Relaxed crystal structures

V2Pd5Pt5 (C2/m), relaxed in r2SCAN+rVV10:
{"group": "C2/m", "cell": {"a": 11.609, "b": 3.846, "c": 8.713, "beta": 116.15}, "sites": [["V", "4i", 0.0855, 0, 0.7574], ["Pd", "2a", 0, 0, 0], ["Pd", "4i", 0.1642, 0, 0.5008], ["Pd", "4i", 0.2553, 0, 0.2531], ["Pt", "2d", 0, 0.5, 0.5], ["Pt", "4i", 0.3322, 0, -0.0002], ["Pt", "4i", 0.4246, 0, 0.7487]]}

Ca2PrPd3 (Cmmm), relaxed in r2SCAN+rVV10:
{"group": "Cmmm", "cell": {"a": 5.012, "b": 14.997, "c": 7.04}, "sites": [["Ca", "2a", 0, 0, 0], ["Ca", "2d", 0, 0, 0.5], ["Ca", "4i", 0, 0.333, 0], ["Pr", "4j", 0, 0.3372, 0.5], ["Pd", "4l", 0, 0.5, 0.2449], ["Pd", "8n", 0, 0.1691, 0.2539]]}

Pd6AgHg5 (P2/m), relaxed in r2SCAN+rVV10:
{"group": "P2/m", "cell": {"a": 4.77, "b": 6.064, "c": 7.094, "beta": 98.31}, "sites": [["Pd", "2i", 0, 0.2519, 0], ["Pd", "4o", 0.3288, 0.2487, 0.6652], ["Ag", "1d", 0.5, 0, 0], ["Hg", "1e", 0.5, 0.5, 0], ["Hg", "2m", 0.1707, 0, 0.3258], ["Hg", "2n", 0.1697, 0.5, 0.3329]]}

SrPd6Ga4 (P-6m2), relaxed in r2SCAN+rVV10:
{"group": "P-6m2", "cell": {"a": 7.283, "c": 3.945}, "sites": [["Sr", "1a", 0, 0, 0], ["Pd", "3j", 0.5329, 0.4671, 0], ["Pd", "3k", 0.2016, 0.7984, 0.5], ["Ga", "1c", "1/3", "2/3", 0], ["Ga", "3k", 0.7976, 0.2024, 0.5]]}
